Relaxed point defects in LiIn5S8 (P-42m)

Each is one defect in a periodic cell, named by the atoms that it adds and removes. Nearby atoms may have rearranged, and its site needn't be the most stable one. Unless it was free, the lattice is the bulk crystal's, which may come from another functional.

Li in place of one S atom (In20Li5S31, charge +1), loosely relaxed in r2SCAN+rVV10:
56
Lattice="11.1255 0 0 0 11.1255 0 0 0 11.216" pbc="T T T"
Li 2.837 2.796 0.102
Li 10.961 10.924 0.219
S 7.034 4.078 1.212
S 4.117 6.997 1.227
S 6.994 9.649 1.223
S 4.167 1.318 1.346
S 9.664 1.432 1.296
S 9.665 6.968 1.252
S 1.46 9.614 1.288
S 1.333 4.175 1.357
In 5.626 2.787 2.688
In 2.799 5.623 2.707
In 8.302 5.558 2.674
In 5.561 8.328 2.665
In 11.087 8.285 2.705
In 8.302 11.075 2.685
In 11.043 2.755 2.779
In 2.728 11.043 2.775
S 4.313 4.293 4.225
S 1.303 1.31 4.3
S 6.851 1.281 4.278
S 9.781 4.281 4.303
S 1.294 6.837 4.306
S 6.827 6.845 4.274
S 4.274 9.792 4.293
S 9.778 9.774 4.269
In 2.836 2.829 5.543
In 8.345 2.751 5.627
In 8.301 8.309 5.643
In 2.766 8.351 5.637
S 9.826 1.188 6.826
S 1.205 9.822 6.847
S 4.208 1.253 6.852
S 1.265 4.204 6.857
S 6.843 4.242 6.904
S 4.254 6.839 6.906
S 9.826 6.804 6.893
S 6.805 9.822 6.913
In 0.278 2.439 8.448
In 5.554 2.696 8.404
In 2.673 5.587 8.414
In 8.309 0.014 8.458
In 2.435 0.295 8.467
In 8.399 5.455 8.519
In 11.104 8.332 8.453
In 5.445 8.404 8.533
S 9.86 3.904 9.773
S 4.093 4.117 9.791
S 6.975 6.978 9.847
S 3.895 9.866 9.792
S 6.973 1.442 9.901
S 1.405 7.001 9.903
S 9.697 9.724 9.859
Li 11.06 5.518 11.115
Li 5.529 11.054 11.103
Li 5.575 5.543 11.174

Li in place of one S atom (In20Li5S31, charge +3), loosely relaxed in r2SCAN+rVV10:
56
Lattice="11.1255 0 0 0 11.1255 0 0 0 11.216" pbc="T T T"
Li 5.6 5.557 0.071
Li 2.887 2.846 0.195
Li 10.949 10.885 0.297
S 4.157 1.277 1.348
S 9.642 1.428 1.31
S 7.052 4.056 1.251
S 1.276 4.168 1.348
S 4.103 7.002 1.26
S 9.622 7.02 1.3
S 1.474 9.573 1.321
S 7.026 9.612 1.26
In 5.594 2.771 2.678
In 2.766 5.592 2.683
In 8.299 5.565 2.704
In 5.572 8.309 2.691
In 11.077 8.297 2.746
In 8.306 11.066 2.707
In 11.019 2.741 2.79
In 2.725 11.021 2.792
S 4.265 4.263 4.231
S 6.774 1.224 4.278
S 1.257 1.264 4.323
S 9.766 4.266 4.34
S 1.231 6.753 4.311
S 6.802 6.813 4.317
S 4.27 9.769 4.329
S 9.8 9.81 4.331
In 2.779 2.779 5.498
In 8.205 2.769 5.523
In 2.786 8.201 5.52
In 8.294 8.309 5.594
S 9.804 1.292 6.815
S 4.352 1.379 6.832
S 1.299 9.799 6.801
S 1.388 4.304 6.888
S 6.833 4.298 6.928
S 4.303 6.819 6.926
S 9.811 6.827 6.914
S 6.82 9.812 6.933
In 10.69 3.206 8.049
In 3.198 10.731 8.005
In 8.305 0.022 8.476
In 5.629 2.801 8.521
In 2.768 5.667 8.534
In 8.263 5.657 8.534
In 5.608 8.289 8.54
In 11.115 8.338 8.464
S 9.747 9.774 9.836
S 6.996 1.435 9.944
S 9.591 4.102 9.929
S 4.13 4.158 9.893
S 1.401 7.043 9.944
S 4.043 9.641 9.91
S 7.022 7.061 10.038
Li 11.039 5.619 11.187
Li 5.605 11.037 11.172

Li in place of one S atom (In20Li5S31, charge -1), loosely relaxed in r2SCAN+rVV10:
56
Lattice="11.1255 0 0 0 11.1255 0 0 0 11.216" pbc="T T T"
S 9.716 1.388 1.213
S 1.356 4.149 1.222
S 4.147 6.94 1.231
S 7.004 9.669 1.247
S 7.011 4.048 1.299
S 9.651 7.013 1.29
S 1.468 9.663 1.268
S 4.164 1.363 1.351
In 5.554 8.325 2.647
In 8.323 0.004 2.669
In 11.074 2.755 2.673
In 8.331 5.544 2.694
In 2.763 5.571 2.665
In 11.097 8.351 2.695
In 5.57 2.805 2.797
In 2.742 11.075 2.771
S 1.276 6.83 4.246
S 1.273 1.323 4.27
S 6.906 1.306 4.315
S 9.833 4.24 4.268
S 4.172 4.258 4.292
S 6.851 6.866 4.265
S 4.257 9.765 4.278
S 9.811 9.841 4.27
In 2.735 8.311 5.634
In 8.328 8.362 5.604
In 8.444 2.734 5.707
In 2.717 2.787 5.706
S 4.294 1.24 6.779
S 6.849 4.268 6.827
S 9.821 6.841 6.843
S 4.241 6.799 6.887
S 1.285 9.825 6.86
S 6.825 9.824 6.9
S 9.901 1.298 7.032
S 1.176 4.074 7.108
In 5.566 2.701 8.332
In 2.667 5.545 8.425
In 0.013 8.352 8.406
In 8.335 0.007 8.461
In 8.302 5.589 8.466
In 5.46 8.366 8.512
In 2.556 0.266 8.669
In 0.137 2.472 9.2
S 4.149 4.109 9.795
S 6.953 1.438 9.869
S 9.546 4.209 9.934
S 1.418 7.019 9.887
S 6.952 7.033 9.869
S 4.056 9.719 9.872
S 9.721 9.697 9.864
Li 2.725 2.619 11.069
Li 11.012 5.617 11.104
Li 5.558 11.046 11.112
Li 5.628 5.518 11.169
Li 0.035 11.089 11.169

Li in place of one S atom (In20Li5S31, charge -3), relaxed in r2SCAN+rVV10:
56
Lattice="11.1255 0 0 0 11.1255 0 0 0 11.216" pbc="T T T"
Li 0.032 0.005 0.016
Li 5.61 5.614 0.014
Li 11.119 5.552 0.031
Li 5.553 11.085 0.01
S 9.695 1.506 1.182
S 9.652 7.038 1.233
S 7.003 9.617 1.248
S 1.556 9.697 1.208
S 4.143 1.329 1.323
S 6.965 4.141 1.316
S 1.264 4.073 1.401
S 4.115 6.91 1.368
In 8.325 0.09 2.519
In 0.113 8.337 2.531
In 5.446 2.8 2.693
In 2.751 5.395 2.733
In 8.348 5.585 2.698
In 5.499 8.38 2.724
In 2.451 0.285 2.944
In 0.135 2.413 3.041
S 9.845 9.837 4.135
S 6.906 1.323 4.227
S 1.304 6.899 4.249
S 9.786 4.392 4.283
S 6.878 6.917 4.293
S 4.305 9.837 4.292
S 4.076 4.053 4.362
Li 0.345 0.405 5.144
In 2.368 2.247 5.454
In 8.351 2.871 5.502
In 2.856 8.338 5.524
In 8.402 8.379 5.557
S 9.842 1.388 6.883
S 6.877 4.287 6.931
S 1.419 4.389 6.94
S 4.298 6.874 6.916
S 9.908 6.917 6.885
S 1.379 9.836 6.905
S 6.952 9.878 6.891
S 4.511 1.288 6.97
In 2.932 0.117 8.447
In 0.129 2.924 8.417
In 8.392 5.603 8.443
In 5.599 8.403 8.433
In 8.352 0.116 8.526
In 0.035 8.394 8.523
In 5.56 2.829 8.557
In 2.77 5.639 8.56
S 1.428 1.43 9.83
S 9.702 4.144 9.859
S 7.031 7.041 9.854
S 4.125 9.664 9.882
S 9.69 9.742 9.892
S 6.999 1.48 10.002
S 4.153 4.209 9.974
S 1.447 7.106 10.008

Li in place of one S atom (In20Li5S31, charge +2, atomic moments summing to 0.5 μB), loosely relaxed in r2SCAN+rVV10:
56
Lattice="11.1255 0 0 0 11.1255 0 0 0 11.216" pbc="T T T"
Li 5.594 5.552 0.009
Li 2.838 2.798 0.103
Li 10.972 10.898 0.266
S 7.052 4.075 1.236
S 7.017 9.627 1.239
S 4.163 1.31 1.344
S 9.671 1.429 1.301
S 4.111 6.98 1.253
S 9.652 7.008 1.292
S 1.481 9.587 1.309
S 1.316 4.174 1.36
In 5.61 2.789 2.68
In 2.79 5.602 2.723
In 8.31 5.565 2.697
In 5.564 8.317 2.672
In 11.102 8.293 2.742
In 8.312 11.07 2.687
In 11.05 2.744 2.788
In 2.741 11.032 2.781
S 4.291 4.261 4.249
S 1.289 1.276 4.319
S 6.821 1.257 4.27
S 9.787 4.268 4.323
S 1.289 6.817 4.336
S 6.821 6.837 4.295
S 4.29 9.79 4.307
S 9.795 9.803 4.301
In 2.833 2.763 5.546
In 8.282 2.76 5.569
In 2.795 8.319 5.614
In 8.303 8.318 5.615
S 9.825 1.229 6.824
S 1.23 9.807 6.845
S 4.274 1.255 6.869
S 1.356 4.284 6.858
S 6.83 4.259 6.905
S 4.305 6.841 6.907
S 9.814 6.807 6.891
S 6.826 9.84 6.912
In 10.966 2.912 8.233
In 2.682 0.029 8.412
In 5.592 2.723 8.445
In 2.765 5.646 8.482
In 8.293 5.588 8.503
In 11.106 8.314 8.453
In 5.51 8.394 8.519
In 8.313 11.124 8.486
S 4.13 4.127 9.837
S 6.996 1.438 9.924
S 9.658 4.048 9.889
S 1.4 7.003 9.923
S 6.979 7.046 9.928
S 3.98 9.723 9.904
S 9.74 9.739 9.858
Li 5.572 11.042 11.148
Li 11.048 5.581 11.175

Li in place of one S atom (In20Li5S31, charge -2, atomic moments summing to 0.6 μB), loosely relaxed in r2SCAN+rVV10:
56
Lattice="11.1255 0 0 0 11.1255 0 0 0 11.216" pbc="T T T"
Li 5.636 5.607 0.047
Li 11.121 5.566 0.028
S 1.517 9.622 1.124
S 9.712 1.492 1.223
S 4.183 1.344 1.299
S 1.39 4.115 1.328
S 9.645 6.999 1.268
S 7.038 9.639 1.271
S 6.969 4.107 1.367
S 4.15 6.957 1.374
In 0.091 8.327 2.544
In 8.317 0.103 2.58
In 2.416 0.249 2.729
In 5.439 2.794 2.748
In 2.796 5.463 2.746
In 8.408 5.506 2.744
In 0.329 2.389 2.83
In 5.527 8.417 2.75
S 9.928 4.192 4.217
S 4.175 9.913 4.217
S 9.868 9.853 4.161
S 6.891 1.311 4.282
S 1.294 6.899 4.26
S 6.912 6.906 4.292
S 4.067 4.085 4.39
Li 0.343 0.336 5.29
In 2.285 2.409 5.501
In 8.377 2.852 5.523
In 2.833 8.361 5.528
In 8.403 8.384 5.569
S 6.904 9.885 6.85
S 4.363 1.347 6.936
S 9.859 1.39 6.929
S 6.897 4.3 6.891
S 4.293 6.888 6.889
S 9.894 6.895 6.873
S 1.372 9.839 6.942
S 1.348 4.422 7.004
In 5.582 8.407 8.429
In 2.9 0.128 8.497
In 8.332 0.069 8.487
In 5.558 2.833 8.495
In 0.092 2.94 8.511
In 8.37 5.609 8.457
In 0.013 8.363 8.523
In 2.803 5.644 8.565
S 1.402 1.432 9.896
S 7.014 1.487 9.929
S 9.653 4.164 9.916
S 7.012 7.055 9.854
S 4.142 9.691 9.891
S 9.642 9.701 9.874
S 4.188 4.21 9.953
S 1.455 7.101 9.994
Li 5.604 11.097 11.212
Li 11.102 11.082 11.195

In in place of one S atom (In21Li4S31, charge +1), loosely relaxed in r2SCAN+rVV10:
56
Lattice="11.1255 0 0 0 11.1255 0 0 0 11.216" pbc="T T T"
Li 5.569 5.504 0.016
Li 11.016 10.935 0.115
S 4.048 1.405 1.23
S 9.701 1.425 1.226
S 1.422 4.108 1.237
S 1.475 9.599 1.245
S 6.994 4.038 1.282
S 4.12 6.937 1.289
S 9.649 7.005 1.308
S 7.021 9.663 1.264
In 5.531 2.784 2.734
In 11.087 2.757 2.695
In 8.301 5.539 2.692
In 2.777 5.565 2.747
In 5.56 8.328 2.668
In 11.102 8.329 2.711
In 2.715 11.064 2.717
In 8.348 11.114 2.672
S 1.245 1.264 4.265
S 6.905 1.3 4.275
S 4.19 4.195 4.313
S 9.843 4.263 4.26
S 1.299 6.886 4.314
S 6.844 6.861 4.285
S 4.273 9.844 4.251
S 9.852 9.862 4.29
In 8.437 2.747 5.638
In 2.766 8.426 5.634
In 8.35 8.36 5.567
In 2.717 2.701 5.666
S 4.307 1.205 6.816
S 6.864 4.276 6.805
S 4.275 6.836 6.809
S 9.861 6.867 6.845
S 1.214 4.209 6.922
S 6.865 9.843 6.881
S 1.39 9.926 7.037
S 9.923 1.37 7.078
In 5.613 2.719 8.309
In 2.697 5.637 8.34
In 8.311 5.624 8.411
In 5.581 8.313 8.431
In 0.014 8.372 8.449
In 8.333 0.022 8.488
In 2.96 0.022 8.761
In 11.081 2.936 8.863
S 4.068 4.075 9.754
S 6.909 1.423 9.882
S 6.936 6.949 9.875
S 1.386 6.952 9.877
S 9.667 9.673 9.879
S 9.399 4.232 10.022
S 4.175 9.44 9.994
In 2.292 2.287 10.411
Li 5.556 11.003 11.14
Li 11.001 5.582 11.163

In in place of one S atom (In21Li4S31, charge +3), relaxed in r2SCAN+rVV10:
56
Lattice="11.1255 0 0 0 11.1255 0 0 0 11.216" pbc="T T T"
Li 5.629 5.583 0.073
Li 10.936 10.864 0.236
S 1.376 4.076 1.229
S 7.06 4.069 1.232
S 4.104 6.992 1.245
S 4.106 1.354 1.254
S 9.647 1.408 1.253
S 9.668 6.989 1.301
S 1.468 9.575 1.265
S 7.011 9.623 1.259
In 11.025 2.717 2.725
In 5.607 2.815 2.677
In 2.803 5.585 2.691
In 8.311 5.564 2.707
In 5.558 8.315 2.691
In 11.095 8.302 2.741
In 2.71 11.016 2.738
In 8.318 11.062 2.694
S 4.246 4.23 4.243
S 1.267 1.268 4.264
S 6.838 1.283 4.261
S 9.839 4.264 4.286
S 1.31 6.828 4.314
S 6.82 6.83 4.305
S 4.278 9.839 4.282
S 9.817 9.818 4.312
In 2.766 2.749 5.548
In 8.357 2.755 5.574
In 8.314 8.322 5.608
In 2.775 8.383 5.611
S 4.238 1.278 6.903
S 9.877 1.251 6.908
S 1.317 4.249 6.907
S 6.87 4.271 6.866
S 9.851 6.822 6.871
S 4.29 6.867 6.873
S 6.821 9.851 6.887
S 1.273 9.893 6.951
In 5.642 2.75 8.401
In 10.993 2.903 8.402
In 2.74 5.691 8.429
In 8.335 5.591 8.479
In 11.089 8.333 8.474
In 5.548 8.376 8.492
In 2.818 11.117 8.513
In 8.306 11.116 8.483
S 4.131 4.148 9.835
S 6.978 1.446 9.911
S 1.406 7.01 9.924
S 6.974 7.006 9.902
S 9.662 9.686 9.88
S 9.603 4.068 9.961
S 4.032 9.641 9.971
In 2.458 2.393 10.722
Li 11.035 5.594 11.146
Li 5.61 11.024 11.134

In in place of one S atom (In21Li4S31, charge +5), loosely relaxed in r2SCAN+rVV10:
56
Lattice="11.1255 0 0 0 11.1255 0 0 0 11.216" pbc="T T T"
Li 5.677 5.619 0.098
Li 10.934 10.859 0.248
In 3.105 3.119 0.382
S 7.001 9.618 1.249
S 9.634 1.421 1.253
S 7.047 4.033 1.253
S 4.084 6.969 1.261
S 9.645 6.986 1.29
S 1.478 9.551 1.261
S 4.253 1.26 1.392
S 1.255 4.255 1.394
In 8.297 5.569 2.704
In 5.577 8.295 2.684
In 11.066 8.309 2.724
In 8.326 11.043 2.682
In 10.951 2.665 2.81
In 5.73 2.817 2.836
In 2.806 5.714 2.841
In 2.652 10.946 2.809
S 6.823 1.184 4.322
S 1.253 1.253 4.301
S 4.241 4.234 4.275
S 9.791 4.262 4.319
S 6.799 6.806 4.309
S 4.266 9.78 4.298
S 9.805 9.81 4.314
S 1.193 6.795 4.364
In 2.749 2.75 5.548
In 8.273 2.748 5.55
In 2.76 8.272 5.553
In 8.3 8.304 5.589
S 4.326 1.305 6.813
S 9.843 1.253 6.832
S 1.25 9.833 6.827
S 1.338 4.269 6.906
S 6.834 4.288 6.884
S 4.289 6.825 6.888
S 9.818 6.808 6.894
S 6.809 9.816 6.904
In 10.659 3.158 8.11
In 3.145 10.708 8.064
In 5.709 2.683 8.398
In 2.667 5.755 8.434
In 8.258 5.654 8.508
In 5.605 8.296 8.508
In 11.066 8.336 8.468
In 8.315 11.098 8.464
S 4.214 4.223 9.769
S 7.041 1.448 9.934
S 4.05 9.618 9.935
S 9.675 9.705 9.875
S 9.552 4.103 9.954
S 1.416 7.085 9.957
S 7.021 7.069 10.006
Li 5.671 10.996 11.049
Li 10.994 5.666 11.063

In in place of one S atom (In21Li4S31, charge -1), relaxed in r2SCAN+rVV10:
56
Lattice="11.1255 0 0 0 11.1255 0 0 0 11.216" pbc="T T T"
Li 11.087 11.003 0.174
S 9.712 1.427 1.319
S 7.049 4.078 1.252
S 4.155 6.976 1.263
S 9.701 7.024 1.256
S 1.498 9.612 1.306
S 7.067 9.664 1.26
S 4.307 1.352 1.386
S 1.393 4.236 1.382
In 8.337 5.594 2.645
In 8.309 0.02 2.73
In 11.116 8.332 2.727
In 5.586 8.354 2.654
In 2.795 11.091 2.736
In 5.643 2.839 2.779
In 11.097 2.791 2.764
In 2.813 5.654 2.774
S 1.347 1.327 4.279
S 6.857 1.304 4.347
S 4.303 4.312 4.294
S 9.774 4.289 4.285
S 1.297 6.892 4.327
S 6.871 6.874 4.259
S 4.286 9.784 4.288
S 9.819 9.827 4.287
In 2.829 2.819 5.639
In 8.339 8.353 5.622
In 8.334 2.809 5.68
In 2.784 8.358 5.68
S 4.324 1.25 6.78
S 9.821 1.265 6.82
S 1.255 4.321 6.761
S 6.794 4.299 6.914
S 4.284 6.819 6.912
S 9.805 6.855 6.916
S 1.293 9.846 6.89
S 6.846 9.801 6.94
In 8.359 0.066 8.433
In 5.523 2.703 8.403
In 2.674 5.541 8.393
In 0.03 8.367 8.444
In 8.314 5.564 8.544
In 2.6 0.267 8.627
In 0.236 2.609 8.617
In 5.512 8.342 8.561
S 3.913 3.939 9.844
S 9.693 4.121 9.816
S 6.993 1.468 9.881
S 6.89 6.92 9.95
S 1.44 7 9.884
S 4.101 9.734 9.86
S 9.753 9.78 9.854
In 1.974 1.981 10.941
Li 11.06 5.557 11.109
Li 5.619 11.038 11.114
Li 5.476 5.417 11.191

In in place of one S atom (In21Li4S31, charge -3), relaxed in r2SCAN+rVV10:
56
Lattice="11.1255 0 0 0 11.1255 0 0 0 11.216" pbc="T T T"
Li 0.022 0.001 0.023
Li 11.081 5.538 0.027
Li 5.62 5.611 0.017
Li 5.516 11.016 0.039
S 9.71 1.52 1.193
S 1.536 9.683 1.209
S 4.179 1.351 1.286
S 7.04 4.15 1.259
S 1.39 4.155 1.258
S 4.169 7.018 1.289
S 9.655 7.006 1.264
S 7.024 9.625 1.253
In 8.355 0.082 2.537
In 5.516 2.822 2.629
In 2.828 5.491 2.642
In 0.091 8.341 2.562
In 8.343 5.575 2.731
In 5.545 8.389 2.747
In 2.517 0.275 2.886
In 0.251 2.563 2.88
S 6.892 1.317 4.209
S 4.345 4.322 4.247
S 1.328 6.867 4.222
S 9.711 9.704 4.152
S 9.789 4.331 4.287
S 6.835 6.863 4.316
S 4.296 9.813 4.316
In 0.595 0.633 4.971
In 2.609 2.575 5.242
In 8.342 2.82 5.53
In 2.837 8.308 5.549
In 8.31 8.32 5.638
S 4.4 1.325 6.94
S 6.848 4.239 6.946
S 1.412 4.347 6.942
S 4.275 6.823 6.941
S 9.862 6.876 6.933
S 9.708 1.322 7.011
S 6.893 9.854 6.962
S 1.369 9.661 7.057
In 2.892 0.072 8.443
In 0.106 2.869 8.411
In 8.351 5.539 8.47
In 5.555 8.351 8.473
In 5.493 2.804 8.566
In 2.722 5.626 8.588
In 11.069 8.326 8.638
In 8.247 0.104 8.668
S 1.425 1.413 9.84
S 9.696 4.098 9.865
S 7.033 7.019 9.872
S 4.096 9.65 9.899
S 4.135 4.221 9.99
S 9.63 9.724 9.991
S 6.853 1.473 10.095
S 1.415 7.06 10.071

In in place of one S atom (In21Li4S31, charge +2, atomic moments summing to 0.6 μB), relaxed in r2SCAN+rVV10:
56
Lattice="11.1255 0 0 0 11.1255 0 0 0 11.216" pbc="T T T"
Li 5.597 5.545 0.033
Li 10.938 10.858 0.215
S 4.043 1.39 1.205
S 9.674 1.413 1.249
S 1.384 4.104 1.238
S 7.027 4.053 1.24
S 4.111 6.967 1.253
S 9.656 7.002 1.308
S 1.466 9.574 1.261
S 7.011 9.656 1.262
In 11.053 2.738 2.719
In 5.565 2.793 2.677
In 8.302 5.548 2.693
In 2.799 5.579 2.711
In 5.558 8.322 2.67
In 11.097 8.307 2.742
In 2.708 11.042 2.717
In 8.332 11.087 2.697
S 1.264 1.269 4.264
S 6.87 1.306 4.267
S 4.224 4.205 4.263
S 9.834 4.266 4.275
S 1.315 6.845 4.316
S 6.831 6.849 4.289
S 4.276 9.844 4.255
S 9.83 9.836 4.311
In 2.751 2.73 5.608
In 8.401 2.754 5.624
In 8.327 8.335 5.598
In 2.781 8.399 5.619
S 6.858 4.273 6.844
S 4.299 6.853 6.84
S 4.27 1.234 6.865
S 1.268 4.233 6.913
S 9.849 6.829 6.859
S 6.845 9.856 6.884
S 9.923 1.328 7.013
S 1.33 9.896 6.978
In 5.628 2.721 8.359
In 2.728 5.667 8.375
In 8.335 0.009 8.482
In 8.322 5.597 8.455
In 11.116 8.343 8.45
In 5.571 8.353 8.467
In 2.86 0.004 8.634
In 11.101 2.904 8.672
S 4.1 4.108 9.791
S 6.959 1.434 9.898
S 1.403 6.982 9.894
S 6.96 6.982 9.89
S 9.667 9.668 9.871
S 9.514 4.151 9.996
S 4.106 9.546 9.981
In 2.325 2.387 10.566
Li 5.577 11.029 11.136
Li 11.023 5.598 11.157

In in place of one S atom (In21Li4S31, charge +4, atomic moments summing to 0.5 μB), loosely relaxed in r2SCAN+rVV10:
56
Lattice="11.1255 0 0 0 11.1255 0 0 0 11.216" pbc="T T T"
Li 5.634 5.573 0.126
Li 10.967 10.885 0.243
S 9.659 1.425 1.259
S 7.079 4.059 1.259
S 1.291 4.203 1.346
S 4.112 7.014 1.259
S 9.635 7.022 1.314
S 1.482 9.571 1.281
S 7.03 9.624 1.257
S 4.18 1.31 1.351
In 5.648 2.836 2.742
In 2.829 5.639 2.741
In 8.312 5.575 2.728
In 5.587 8.32 2.699
In 11.088 8.315 2.745
In 8.333 11.069 2.691
In 10.988 2.719 2.782
In 2.698 10.988 2.79
S 6.826 1.245 4.281
S 1.256 1.266 4.292
S 4.254 4.252 4.274
S 9.814 4.274 4.331
S 1.257 6.79 4.323
S 6.813 6.83 4.325
S 4.284 9.81 4.311
S 9.819 9.831 4.325
In 2.753 2.762 5.535
In 8.301 2.755 5.563
In 2.786 8.283 5.552
In 8.311 8.331 5.602
S 4.313 1.329 6.848
S 1.269 9.834 6.845
S 9.851 1.256 6.875
S 1.339 4.277 6.911
S 6.856 4.29 6.889
S 4.306 6.841 6.895
S 9.83 6.828 6.894
S 6.82 9.833 6.924
In 3.101 10.781 8.15
In 10.768 3.089 8.22
In 5.677 2.754 8.438
In 8.293 5.637 8.5
In 2.73 5.714 8.456
In 5.606 8.31 8.519
In 11.088 8.336 8.478
In 8.312 11.117 8.5
S 4.171 4.188 9.848
S 7.003 1.451 9.943
S 1.417 7.048 9.946
S 9.689 9.706 9.887
S 9.569 4.11 9.981
S 6.998 7.018 9.994
S 4.056 9.617 9.962
In 2.603 2.622 11.08
Li 11.009 5.657 11.137
Li 5.635 11.022 11.127

In in place of one S atom (In21Li4S31, charge -2, atomic moments summing to 0.6 μB), loosely relaxed in r2SCAN+rVV10:
56
Lattice="11.1255 0 0 0 11.1255 0 0 0 11.216" pbc="T T T"
Li 11.102 5.529 0.022
Li 5.577 5.586 0.023
Li 5.527 11.033 0.034
Li 0.041 11.121 0.003
S 9.615 1.482 1.117
S 1.53 9.58 1.129
S 4.124 1.318 1.325
S 1.354 4.073 1.346
S 6.967 4.109 1.289
S 9.647 6.999 1.253
S 7.009 9.583 1.253
S 4.102 6.926 1.35
In 8.337 0.031 2.548
In 0.066 8.334 2.57
In 5.483 2.763 2.69
In 8.268 5.603 2.687
In 5.522 8.337 2.72
In 2.579 0.019 2.809
In 11.038 2.656 2.816
In 2.761 5.441 2.751
S 6.908 1.299 4.234
S 9.812 9.8 4.183
S 4.267 4.216 4.343
S 9.718 4.406 4.289
S 1.3 6.892 4.268
S 6.818 6.865 4.318
S 4.334 9.794 4.31
In 0.756 0.859 4.719
In 2.689 2.603 5.608
In 8.337 2.829 5.555
In 2.828 8.342 5.569
In 8.349 8.346 5.582
S 9.838 1.332 6.898
S 4.29 6.858 6.93
S 9.877 6.894 6.911
S 6.927 9.867 6.929
S 4.458 1.315 7.001
S 6.865 4.264 6.966
S 1.391 4.398 6.977
S 1.35 9.807 6.955
In 0.089 2.874 8.438
In 2.893 0.061 8.482
In 8.379 5.591 8.479
In 5.605 8.379 8.461
In 8.328 0.115 8.581
In 5.56 2.839 8.615
In 2.785 5.653 8.587
In 11.121 8.373 8.558
S 1.445 1.441 9.857
S 9.684 4.109 9.877
S 7.007 7.007 9.895
S 4.11 9.631 9.899
S 9.667 9.728 9.937
S 4.101 4.184 10.005
S 1.423 7.066 10.015
S 6.927 1.451 10.056

In in place of one Li atom (In21Li3S32, charge +2), relaxed in r2SCAN+rVV10:
56
Lattice="11.1255 0 0 0 11.1255 0 0 0 11.216" pbc="T T T"
In 11.123 0 0.007
S 4.126 1.433 1.275
S 9.648 1.475 1.347
S 1.473 4.075 1.263
S 7.045 4.079 1.263
S 4.099 7.016 1.269
S 9.688 6.997 1.274
S 1.488 9.636 1.324
S 7.043 9.645 1.265
In 5.552 2.809 2.686
In 2.793 5.55 2.683
In 8.315 5.573 2.688
In 5.566 8.323 2.683
In 2.843 0.056 2.77
In 0.051 2.86 2.778
In 11.067 8.281 2.769
In 8.26 11.07 2.774
S 1.284 1.289 4.317
S 6.834 1.315 4.305
S 4.266 4.273 4.296
S 9.804 4.285 4.306
S 1.31 6.845 4.295
S 6.85 6.858 4.298
S 4.278 9.809 4.295
S 9.831 9.839 4.315
In 2.792 2.793 5.619
In 8.327 2.791 5.62
In 2.798 8.323 5.614
In 8.331 8.33 5.622
S 4.296 1.294 6.902
S 9.849 1.274 6.893
S 1.303 4.288 6.918
S 6.844 4.278 6.926
S 4.291 6.832 6.906
S 9.831 6.824 6.901
S 1.28 9.837 6.894
S 6.836 9.823 6.916
In 8.264 0.07 8.443
In 11.055 2.86 8.443
In 0.039 8.283 8.438
In 2.838 11.078 8.436
In 5.55 2.807 8.526
In 2.799 5.579 8.524
In 8.314 5.571 8.525
In 5.546 8.327 8.52
S 1.462 1.481 9.871
S 7.003 1.464 9.943
S 4.079 4.101 9.949
S 9.659 4.12 9.942
S 1.442 7.028 9.933
S 7.021 7.044 9.946
S 4.097 9.678 9.932
S 9.639 9.662 9.874
Li 0.019 5.546 11.215
Li 5.571 5.551 11.211
Li 5.576 11.103 11.213
